Relaxed surfaces of Zn3N2 (P63mc)

Miller indices refer to the conventional cell with roughly a = 3.4 Å, c = 12.7 Å. A slab's termination, or an adsorbate's site, needn't be the most stable one. Unless it was free, the lattice is the bulk crystal's, which may come from another functional.

A (0001) slab (4 N and 6 Zn atoms), relaxed in r2SCAN with the first 4 atoms held:
10
Lattice="3.4217 0 0 -1.7108 2.9633 0 0 0 24.5863" pbc="T T F"
N 1.711 0.988 11.029
Zn 0 0 11.238
Zn 1.711 0.988 13.349
N 0 1.976 13.724
Zn 0 1.976 7.112
N 1.711 0.988 7.324
Zn 1.711 0.988 9.174
Zn 0 1.976 15.557
N 0 1.976 17.408
Zn 0 0 17.615

A (11-20) slab (28 N and 42 Zn atoms), relaxed in r2SCAN:
70
Lattice="5.9265 0 0 0 12.7575 0 0 0 24.205" pbc="T T F"
Zn 5.884 0.31 6.511
Zn 0.042 6.689 6.511
Zn 4.999 3.378 6.612
Zn 0.928 9.757 6.612
N 4.68 1.62 6.781
N 1.246 7.999 6.781
N 5.021 5.176 6.938
N 0.906 11.555 6.938
Zn 3.387 5.875 7.698
Zn 2.54 12.254 7.698
Zn 2.036 2.95 8.382
Zn 3.89 9.329 8.382
N 1.994 4.795 8.616
N 3.933 11.174 8.616
N 2.257 1.171 8.712
Zn 4.259 1.278 8.683
Zn 0.071 5.094 8.744
N 3.67 7.55 8.712
Zn 1.668 7.657 8.683
Zn 5.855 11.473 8.744
Zn 1.22 0.886 10.378
N 5.18 1.288 10.42
N 4.881 4.953 10.388
Zn 2.87 5.059 10.374
Zn 4.707 7.265 10.378
N 0.746 7.666 10.42
N 1.046 11.332 10.388
Zn 3.056 11.438 10.374
Zn 5.048 3.109 10.464
Zn 0.878 9.488 10.464
Zn 4.108 0.879 12.103
N 2.167 1.28 12.103
Zn 1.998 3.088 12.103
N 1.904 4.955 12.103
Zn 5.855 5.209 12.103
Zn 1.819 7.258 12.103
N 3.759 7.659 12.103
Zn 3.929 9.467 12.103
N 4.022 11.334 12.103
Zn 0.072 11.588 12.103
Zn 5.048 3.109 13.741
Zn 0.878 9.488 13.741
Zn 1.22 0.886 13.827
N 5.18 1.288 13.785
N 4.881 4.953 13.817
Zn 2.87 5.059 13.831
Zn 4.707 7.265 13.827
N 0.746 7.666 13.785
N 1.046 11.332 13.817
Zn 3.056 11.438 13.831
N 2.257 1.171 15.493
Zn 4.259 1.278 15.522
Zn 0.071 5.094 15.461
N 3.67 7.55 15.493
Zn 1.668 7.657 15.522
Zn 5.855 11.473 15.461
N 1.994 4.795 15.589
N 3.933 11.174 15.589
Zn 2.036 2.95 15.823
Zn 3.89 9.329 15.823
Zn 3.387 5.875 16.507
Zn 2.54 12.254 16.507
N 5.021 5.176 17.267
N 0.906 11.555 17.267
N 4.68 1.62 17.424
N 1.246 7.999 17.424
Zn 4.999 3.378 17.593
Zn 0.928 9.757 17.593
Zn 5.884 0.31 17.694
Zn 0.042 6.689 17.694

A (11-22) slab (28 N and 42 Zn atoms), relaxed in r2SCAN with the first 22 atoms held:
70
Lattice="5.9265 0 0 0 13.2084 0 0 0 24.9601" pbc="T T F"
Zn 4.939 1.693 10.844
Zn 3.951 8.298 10.844
N 4.939 3.493 11.326
N 3.951 10.097 11.326
Zn 2.963 3.694 11.38
Zn 0 10.298 11.38
Zn 4.939 5.733 11.927
Zn 3.951 12.337 11.927
N 0.988 6.095 12.025
N 1.976 12.7 12.025
Zn 1.976 1.25 12.496
Zn 0.988 7.855 12.496
N 1.976 3.049 12.979
Zn 0 3.251 13.033
N 0.988 9.654 12.979
Zn 2.963 9.855 13.033
Zn 1.976 5.29 13.58
Zn 0.988 11.894 13.58
N 3.951 5.652 13.677
N 4.939 12.256 13.677
Zn 4.939 0.807 14.149
Zn 3.951 7.411 14.149
N 4.453 1.347 6.862
N 4.436 7.951 6.862
Zn 4.68 3.106 7.253
Zn 4.209 9.71 7.253
Zn 0.126 0.856 7.582
Zn 5.567 6.571 7.609
Zn 2.837 7.46 7.582
Zn 3.323 13.175 7.609
N 5.146 4.705 8.017
N 3.743 11.31 8.017
N 1.686 0.567 8.53
N 1.277 7.172 8.53
Zn 2.111 2.326 8.919
Zn 0.853 8.931 8.919
Zn 3.587 5.119 9.034
Zn 5.302 11.724 9.034
N 2.085 4.018 9.661
Zn 0.119 4.16 9.724
N 0.879 10.622 9.661
Zn 2.844 10.764 9.724
Zn 1.81 6.405 10.302
Zn 1.153 13.009 10.302
N 3.847 6.535 10.444
N 5.043 13.139 10.444
N 5.014 2.6 14.64
Zn 3.042 2.752 14.596
N 3.875 9.204 14.64
Zn 5.848 9.357 14.596
Zn 4.861 4.76 15.272
N 0.821 5.395 15.292
Zn 4.029 11.365 15.272
N 2.143 12 15.292
Zn 2.188 0.508 15.95
Zn 0.775 7.112 15.95
N 2.057 2.341 16.28
N 0.906 8.946 16.28
Zn 0.114 2.163 16.429
Zn 2.064 4.533 16.399
Zn 2.85 8.767 16.429
Zn 0.899 11.137 16.399
N 3.853 4.557 17.045
N 5.037 11.161 17.045
Zn 3.659 2.672 17.562
Zn 3.985 6.277 17.649
Zn 5.231 9.276 17.562
Zn 4.904 12.882 17.649
N 5.022 1.44 17.872
N 3.868 8.044 17.872
